Relaxed structures from a DFT study of a free-standing (211) film of 3 cation layers cut from antipolar orthorhombic (Pbca) ZrO2; indexed on a 10.1 × 5.3 × 5.1 Å cell, bare

They can include metastable forms, forms that only their symmetry keeps from distorting, and reference structures, such as a clean host or a free molecule. Many lattices were held, and may come from another functional. Learned potentials proposed many of the starting structures, and made any amorphous part.

A film (48 O and 24 Zr atoms), relaxed in r2SCAN+rVV10:
72
Lattice="7.3182 0 0 0.2508 12.4445 0 0 0 22.3" pbc="T T F"
O 5.191 8.379 7.023
O 4.276 3.356 7.222
O 2.397 9.657 7.243
O 3.272 6.18 7.266
O 7.072 0.162 7.418
O 6.998 5.944 7.442
O 3.593 12.381 7.518
O 1.394 3.215 7.881
Zr 4.964 5.098 7.989
O 7.06 10.131 7.972
Zr 1.602 11.277 8.049
Zr 3.53 8.282 8.127
Zr 3.28 1.9 8.194
Zr 1.592 5.342 8.166
Zr 6.778 8.013 8.151
Zr 5.527 11.521 8.272
Zr 7.166 1.931 8.48
O 1.557 7.427 8.747
O 5.167 1.173 8.804
O 1.522 0.881 9.095
O 6.149 3.793 9.137
O 4.348 10.08 9.134
O 5.271 6.967 9.153
O 3.323 4.839 9.394
O 1.638 10.657 9.966
O 0.76 5.454 10.129
O 6.239 11.698 10.211
O 3.41 2.27 10.289
O 7.06 8.446 10.261
O 3.417 8.105 10.443
O 7.062 1.913 10.583
Zr 1.514 7.304 10.909
O 3.592 12.275 10.944
Zr 5.056 1.028 11.015
Zr 6.892 4.072 11.067
Zr 3.439 10.204 11.076
Zr 1.681 1.126 11.232
Zr 5.384 7.44 11.224
Zr 3.517 4.168 11.284
O 5.231 5.368 11.356
Zr 7.309 10.341 11.391
O 1.511 3.285 11.716
O 5.406 9.54 11.856
O 5.163 2.927 12.011
O 1.764 9.198 12.039
O 2.585 5.945 12.087
O 0.746 12.19 12.171
O 7.185 6.986 12.333
O 5.25 0.354 12.904
O 3.553 10.676 13.147
O 2.426 1.406 13.162
O 7.051 4.317 13.204
O 4.473 7.566 13.164
O 3.407 4.026 13.495
O 7.267 10.216 13.552
Zr 1.407 3.265 13.82
Zr 3.294 6.124 14.025
Zr 5.293 3.302 14.105
Zr 2.046 9.631 14.149
Zr 7.233 12.3 14.134
Zr 7.219 6.368 14.25
Zr 5.293 9.365 14.171
Zr 3.611 0.099 14.311
O 1.763 7.513 14.327
O 7.179 1.983 14.417
O 5.231 5.265 14.78
O 1.5 5.037 14.88
O 1.826 11.7 14.858
O 5.552 11.462 15.035
O 4.301 1.842 15.075
O 6.425 7.989 15.055
O 3.632 9.265 15.277
